Relaxed structures from a DFT study of interstitial H in a stack of monoclinic HfO2(010) between W(110) electrodes with 5.6 more O per nm²

They can include metastable forms and reference structures, such as a clean host or a free molecule. Learned potentials proposed many of the starting structures, and made any amorphous part.

A periodic cell (HHf56O124W75), relaxed in r2SCAN:
256
Lattice="10.59 0 0 -1.6816 10.0883 0 -0.566 0.2273 30.3975" pbc="T T T"
W 2.512 0.903 0.04
W 10.464 0.085 0.121
W 2.665 3.525 0.063
W 0.258 5.509 0.086
W 3.062 8.838 0.066
W 6.393 0.473 2.13
W 4.45 7.881 2.146
W 9.102 1.149 2.204
W 3.958 2.491 2.224
W 6.648 3.162 2.151
W 9.355 3.826 2.208
W 1.458 4.502 2.243
W 4.19 5.185 2.192
W 6.889 5.852 2.166
W -1.004 6.532 2.201
W 1.697 7.183 2.245
W 7.155 8.54 2.179
W -0.717 9.211 2.24
W 1.992 9.875 2.196
W 1.219 1.826 2.259
W 10.344 0.085 4.447
W 5.156 1.48 4.39
W 7.81 2.162 4.407
W 0.013 2.867 4.443
W 2.712 3.5 4.436
W 5.424 4.167 4.415
W 8.14 4.844 4.448
W 2.969 6.187 4.415
W 5.675 6.851 4.421
W 8.385 7.518 4.448
W 3.226 8.882 4.413
W 5.919 9.536 4.428
W 2.435 0.804 4.452
W 0.244 5.518 4.493
W 0.502 8.201 4.455
H 9.429 1.573 5.037
W 3.919 2.474 6.621
W 4.189 5.151 6.638
W 2.038 9.883 6.628
W 6.383 0.449 6.678
W 1.224 1.813 6.664
W 6.647 3.168 6.654
W 1.463 4.494 6.677
W 6.914 5.84 6.661
W 1.759 7.2 6.681
W 4.441 7.849 6.671
W 7.16 8.537 6.696
W -0.739 9.188 6.721
W 9.103 1.131 6.787
W 9.352 3.842 6.757
W -0.996 6.505 6.766
W 2.429 0.766 8.825
W 5.153 1.54 8.825
W 5.33 4.175 8.778
W 5.607 6.892 8.785
W 0.63 8.244 8.759
W 5.854 9.589 8.838
W 10.362 0.148 8.909
W 7.747 2.133 8.922
W 2.672 3.373 8.9
W 2.931 6.064 8.855
W 0.006 2.852 8.972
W 8.053 4.801 8.999
W 0.386 5.499 8.958
W 8.226 7.49 9.02
W 3.188 8.831 8.992
O -0.459 7.154 10.125
O 4.909 8.309 10.209
O -0.751 4.484 10.311
O 4.714 5.699 10.411
O 8.186 8.947 10.517
O 7.827 0.739 10.601
O 7.811 3.375 10.64
O -0.255 1.516 10.657
O 1.833 5.865 10.678
O 7.689 6.217 10.718
O 2.419 0.645 10.85
O 5.1 0.879 10.763
O 2.074 8.49 10.768
O 3.076 3.329 10.919
Hf 6.548 2.062 11.615
Hf 1.453 2.209 11.638
Hf 5.965 7.136 11.68
Hf 0.728 7.242 11.81
Hf 9.342 0.101 12.029
Hf 8.432 4.812 12.068
Hf 3.185 4.969 12.058
Hf 2.241 10.092 12.153
O 6.671 3.874 12.728
O 6.039 8.909 12.654
O 1.447 3.947 12.758
O 0.646 8.904 12.9
O -0.693 6.236 12.982
O 4.628 6.317 13.012
O 0.132 1.288 13.153
O 5.388 1.277 13.223
O 8.015 1.338 13.163
O 1.979 6.35 13.247
O 7.239 6.278 13.225
O 2.733 1.353 13.278
O 9.378 3.82 13.545
O 3.319 8.876 13.476
O 8.542 8.932 13.5
O 4.056 3.898 13.586
Hf 5.801 4.919 14.249
Hf 4.994 9.952 14.182
Hf 0.505 4.915 14.25
Hf -0.363 10.007 14.278
Hf 8.506 7.226 14.649
Hf 9.344 2.134 14.694
Hf 4.059 2.166 14.719
Hf 3.236 7.229 14.695
O 0.496 3.188 15.344
O -0.361 8.241 15.342
O 4.999 8.234 15.294
O 5.802 3.207 15.355
O 7.931 0.747 15.683
O 2.631 0.761 15.747
O -0.878 5.805 15.741
O 1.777 5.805 15.721
O 7.075 5.801 15.721
O 5.296 0.74 15.798
O -0.022 0.752 15.806
O 4.429 5.818 15.762
O 7.608 8.242 16.148
O 2.312 8.258 16.145
O 3.147 3.208 16.194
O 8.446 3.192 16.165
Hf 6.71 2.131 16.834
Hf 0.56 7.19 16.828
Hf 5.872 7.184 16.832
Hf 1.41 2.151 16.858
Hf 3.147 4.949 17.271
Hf 8.44 4.937 17.256
Hf 2.317 9.99 17.272
Hf 7.605 9.969 17.276
O 1.408 3.895 17.924
O 6.706 3.881 17.92
O 0.572 8.929 17.921
O 5.859 8.931 17.909
O 0.126 1.271 18.312
O 5.423 1.282 18.307
O -0.724 6.318 18.279
O 4.579 6.323 18.287
O 2.773 1.284 18.38
O 8.069 1.272 18.373
O 1.929 6.339 18.365
O 7.224 6.327 18.373
O 9.342 3.881 18.749
O 4.054 3.891 18.759
O 3.22 8.933 18.756
O 8.5 8.925 18.764
Hf 0.491 4.926 19.419
Hf 5.797 4.925 19.422
Hf -0.334 9.971 19.426
Hf 4.961 9.978 19.427
Hf 4.052 2.149 19.86
Hf 9.346 2.15 19.869
Hf 3.211 7.198 19.851
Hf 8.503 7.191 19.865
O 0.491 3.186 20.503
O 5.788 3.195 20.523
O -0.342 8.234 20.506
O 4.963 8.243 20.51
O 2.629 0.739 20.878
O 7.924 0.748 20.901
O 1.781 5.805 20.857
O 7.075 5.812 20.885
O -0.023 0.756 20.999
O 5.279 0.758 20.979
O -0.862 5.797 20.956
O 4.434 5.811 20.955
O 3.119 3.19 21.31
O 8.422 3.196 21.33
O 2.304 8.246 21.336
O 7.615 8.245 21.369
Hf 1.403 2.12 22.018
Hf 6.703 2.135 22.027
Hf 0.574 7.176 22.002
Hf 5.872 7.204 22.016
Hf 3.15 4.931 22.409
Hf 8.444 4.937 22.448
Hf 2.327 9.976 22.453
Hf 7.601 9.975 22.486
O 1.416 3.87 23.063
O 6.715 3.871 23.11
O 0.573 8.909 23.128
O 5.863 8.929 23.139
O 2.773 1.277 23.486
O 5.425 1.269 23.517
O -0.72 6.338 23.469
O 1.949 6.33 23.482
O 4.594 6.34 23.474
O 0.121 1.237 23.55
O 8.058 1.269 23.57
O 7.239 6.331 23.555
O 4.08 3.893 23.854
O 9.344 3.858 23.877
O 3.234 8.918 23.933
O 8.48 8.911 24.002
Hf 0.504 4.924 24.535
Hf 5.815 4.955 24.565
Hf -0.349 9.905 24.592
Hf 4.938 9.948 24.651
Hf 3.979 2.186 25.001
Hf 3.256 7.16 25.026
Hf 9.277 2.157 25.077
Hf 8.518 7.173 25.116
O 0.393 3.214 25.638
O 5.628 3.312 25.751
O 4.942 8.237 25.795
O -0.386 8.263 25.836
O 1.856 5.765 25.93
O 2.537 0.779 25.951
O 7.82 0.773 26.107
O -0.8 5.775 26.066
O 4.493 5.802 26.128
O 7.142 5.767 26.05
O 5.178 0.892 26.278
O 2.946 3.221 26.351
O 8.202 3.259 26.37
O 2.264 8.309 26.388
O -0.196 0.86 26.495
O 7.497 8.261 26.577
Hf 0.765 7.009 27.137
Hf 6.567 2.34 27.243
Hf 5.949 6.99 27.209
Hf 1.223 2.336 27.283
Hf 2.033 10.004 27.432
Hf 3.484 4.714 27.686
Hf 8.835 4.78 27.702
Hf 7.357 9.957 27.665
O -0.527 3.168 28.285
O 2.314 1.047 28.445
O 2.428 6.352 28.397
O 1.906 3.793 28.493
O -0.245 5.938 28.486
O 7.486 1.052 28.638
O 4.794 3.044 28.551
O 7.649 6.342 28.645
O 1.009 8.569 28.604
O 7.29 3.71 28.709
O 5.058 5.772 28.686
O 5.752 8.448 28.694
O -1.814 9.016 29.012
O 3.373 10.249 29.023
W 4.598 1.769 30.345
W -0.529 2.986 30.265
W 4.824 4.392 30.347
W -0.103 8.472 30.326
W 5.443 9.804 30.282
W 7.446 2.348 30.375
W 7.588 5.041 30.374
W 2.391 6.425 30.386
W 5.11 7.113 30.393
W 7.867 7.669 30.359

A periodic cell (HHf56O124W75), relaxed in r2SCAN:
256
Lattice="10.59 0 0 -1.6816 10.0883 0 -0.566 0.2273 30.3975" pbc="T T T"
W 2.514 0.902 0.04
W 10.462 0.086 0.121
W 2.666 3.524 0.062
W 0.262 5.512 0.084
W 3.063 8.838 0.067
W 6.399 0.473 2.136
W 4.45 7.88 2.145
W 9.103 1.149 2.211
W 3.961 2.491 2.225
W 6.655 3.159 2.16
W 9.353 3.829 2.2
W 1.458 4.503 2.24
W 4.19 5.183 2.192
W 6.889 5.851 2.166
W -1.006 6.534 2.199
W 1.696 7.182 2.245
W 7.155 8.54 2.179
W -0.717 9.212 2.239
W 1.994 9.876 2.195
W 1.22 1.825 2.255
W 10.312 0.087 4.426
W 2.44 0.801 4.446
W 5.167 1.479 4.391
W 7.86 2.146 4.43
W -0.021 2.873 4.416
W 2.708 3.495 4.436
W 5.428 4.164 4.413
W 8.134 4.843 4.446
W 2.969 6.184 4.412
W 5.672 6.85 4.421
W 8.383 7.518 4.447
W 3.225 8.881 4.413
W 5.923 9.54 4.429
W 0.24 5.516 4.489
W 0.501 8.199 4.453
H -0.169 1.48 5.612
W 3.925 2.471 6.618
W 4.184 5.148 6.637
W 2.038 9.88 6.626
W 6.375 0.443 6.679
W 1.257 1.819 6.694
W 6.642 3.166 6.652
W 1.458 4.493 6.672
W 6.914 5.836 6.659
W 1.755 7.196 6.676
W 4.441 7.844 6.667
W 7.153 8.534 6.696
W -0.74 9.18 6.724
W 9.049 1.13 6.764
W 9.345 3.839 6.754
W -0.999 6.503 6.761
W 2.434 0.758 8.84
W 5.142 1.532 8.827
W 5.33 4.175 8.77
W 5.605 6.889 8.787
W 0.627 8.239 8.756
W 5.841 9.589 8.844
W 10.351 0.149 8.891
W 7.741 2.129 8.922
W 2.673 3.37 8.904
W 2.927 6.054 8.855
W -0.004 2.848 8.969
W 8.051 4.798 8.995
W 0.384 5.498 8.958
W 8.222 7.487 9.017
W 3.19 8.815 8.975
O -0.46 7.154 10.126
O 4.902 8.305 10.21
O -0.752 4.483 10.311
O 4.713 5.693 10.413
O 8.182 8.953 10.504
O 7.818 0.736 10.606
O 7.807 3.378 10.64
O -0.263 1.52 10.656
O 1.833 5.864 10.679
O 7.684 6.217 10.717
O 5.082 0.932 10.784
O 2.077 8.496 10.763
O 2.408 0.64 10.857
O 3.071 3.327 10.917
Hf 6.555 2.066 11.628
Hf 1.446 2.211 11.638
Hf 5.962 7.135 11.68
Hf 0.732 7.244 11.808
Hf 9.343 0.1 12.025
Hf 8.434 4.816 12.067
Hf 3.187 4.968 12.06
Hf 2.245 10.094 12.155
O 6.676 3.875 12.735
O 6.042 8.908 12.654
O 1.449 3.945 12.76
O 0.651 8.903 12.903
O -0.691 6.237 12.979
O 4.628 6.316 13.014
O 0.133 1.288 13.152
O 5.395 1.274 13.236
O 8.018 1.338 13.162
O 1.98 6.349 13.246
O 7.239 6.279 13.225
O 2.735 1.353 13.278
O 9.38 3.82 13.542
O 3.323 8.875 13.473
O 8.546 8.931 13.494
O 4.06 3.894 13.583
Hf 0.506 4.916 14.249
Hf 4.997 9.95 14.184
Hf 5.801 4.921 14.252
Hf -0.361 10.008 14.276
Hf 8.507 7.228 14.648
Hf 9.345 2.135 14.694
Hf 4.06 2.164 14.721
Hf 3.236 7.229 14.695
O 0.496 3.189 15.344
O -0.362 8.243 15.342
O 4.998 8.233 15.296
O 5.801 3.208 15.359
O 7.933 0.748 15.683
O 2.632 0.761 15.747
O -0.878 5.806 15.74
O 1.777 5.806 15.72
O 7.075 5.802 15.722
O 5.297 0.739 15.803
O -0.021 0.753 15.805
O 4.428 5.818 15.763
O 7.606 8.244 16.145
O 2.311 8.259 16.143
O 3.146 3.209 16.193
O 8.445 3.193 16.163
Hf 6.71 2.131 16.835
Hf 0.56 7.191 16.827
Hf 5.872 7.184 16.833
Hf 1.41 2.151 16.857
Hf 3.147 4.949 17.271
Hf 8.44 4.938 17.256
Hf 2.317 9.99 17.273
Hf 7.606 9.97 17.276
O 1.408 3.895 17.924
O 6.707 3.881 17.921
O 0.572 8.929 17.921
O 5.86 8.931 17.909
O 0.126 1.271 18.311
O 5.424 1.283 18.309
O -0.724 6.318 18.278
O 4.58 6.323 18.287
O 2.774 1.284 18.379
O 8.07 1.272 18.373
O 1.929 6.339 18.365
O 7.225 6.327 18.373
O 9.343 3.881 18.748
O 4.054 3.891 18.758
O 3.221 8.933 18.755
O 8.501 8.925 18.763
Hf 0.491 4.926 19.418
Hf 5.797 4.924 19.422
Hf -0.334 9.971 19.426
Hf 4.961 9.978 19.427
Hf 4.052 2.149 19.86
Hf 9.346 2.151 19.869
Hf 3.211 7.198 19.851
Hf 8.503 7.192 19.865
O 0.491 3.186 20.503
O 5.787 3.196 20.524
O -0.342 8.234 20.507
O 4.963 8.243 20.51
O 2.629 0.739 20.878
O 7.924 0.748 20.901
O 1.781 5.805 20.857
O 7.075 5.812 20.885
O -0.023 0.756 20.998
O 5.279 0.758 20.98
O -0.862 5.797 20.955
O 4.435 5.811 20.956
O 3.119 3.191 21.309
O 8.422 3.197 21.329
O 2.304 8.247 21.335
O 7.615 8.245 21.368
Hf 1.404 2.12 22.018
Hf 6.703 2.135 22.027
Hf 0.574 7.176 22.001
Hf 5.872 7.204 22.016
Hf 3.15 4.931 22.409
Hf 8.444 4.937 22.447
Hf 2.327 9.976 22.453
Hf 7.601 9.976 22.486
O 1.416 3.87 23.063
O 6.716 3.871 23.11
O 0.574 8.909 23.128
O 5.863 8.929 23.139
O 0.121 1.237 23.55
O 2.773 1.277 23.485
O 5.425 1.269 23.518
O -0.72 6.338 23.468
O 1.95 6.33 23.481
O 4.595 6.34 23.474
O 8.058 1.27 23.57
O 7.239 6.331 23.554
O 4.08 3.893 23.854
O 9.345 3.858 23.876
O 3.234 8.918 23.933
O 8.481 8.912 24.001
Hf 0.504 4.924 24.534
Hf 5.815 4.955 24.565
Hf -0.349 9.906 24.592
Hf 4.939 9.948 24.651
Hf 3.979 2.186 25.001
Hf 3.256 7.16 25.026
Hf 9.277 2.157 25.076
Hf 8.518 7.173 25.115
O 0.393 3.214 25.637
O 5.628 3.313 25.751
O 4.943 8.237 25.795
O -0.386 8.263 25.835
O 1.855 5.766 25.928
O 2.539 0.779 25.951
O 7.142 5.768 26.049
O 7.82 0.772 26.106
O -0.801 5.775 26.064
O 4.492 5.802 26.129
O 5.178 0.893 26.279
O 2.947 3.221 26.351
O 8.202 3.259 26.368
O 2.265 8.31 26.389
O -0.195 0.86 26.493
O 7.498 8.261 26.576
Hf 0.766 7.01 27.136
Hf 6.567 2.34 27.243
Hf 5.949 6.99 27.209
Hf 1.223 2.336 27.282
Hf 2.034 10.005 27.433
Hf 3.488 4.711 27.689
Hf 8.836 4.779 27.701
Hf 7.357 9.957 27.664
O -0.526 3.168 28.284
O 2.311 1.045 28.445
O 2.429 6.35 28.397
O 1.908 3.791 28.494
O -0.244 5.938 28.484
O 7.487 1.053 28.638
O 4.794 3.045 28.55
O 7.65 6.342 28.643
O 1.011 8.569 28.605
O 7.292 3.71 28.707
O 5.059 5.773 28.687
O 5.753 8.45 28.692
O -1.814 9.018 29.012
O 3.376 10.247 29.024
W 4.605 1.77 30.35
W -0.53 2.987 30.264
W -0.102 8.472 30.326
W 5.439 9.806 30.279
W 7.443 2.351 30.375
W 4.828 4.39 30.351
W 7.585 5.043 30.371
W 2.391 6.422 30.383
W 5.113 7.113 30.394
W 7.866 7.671 30.358
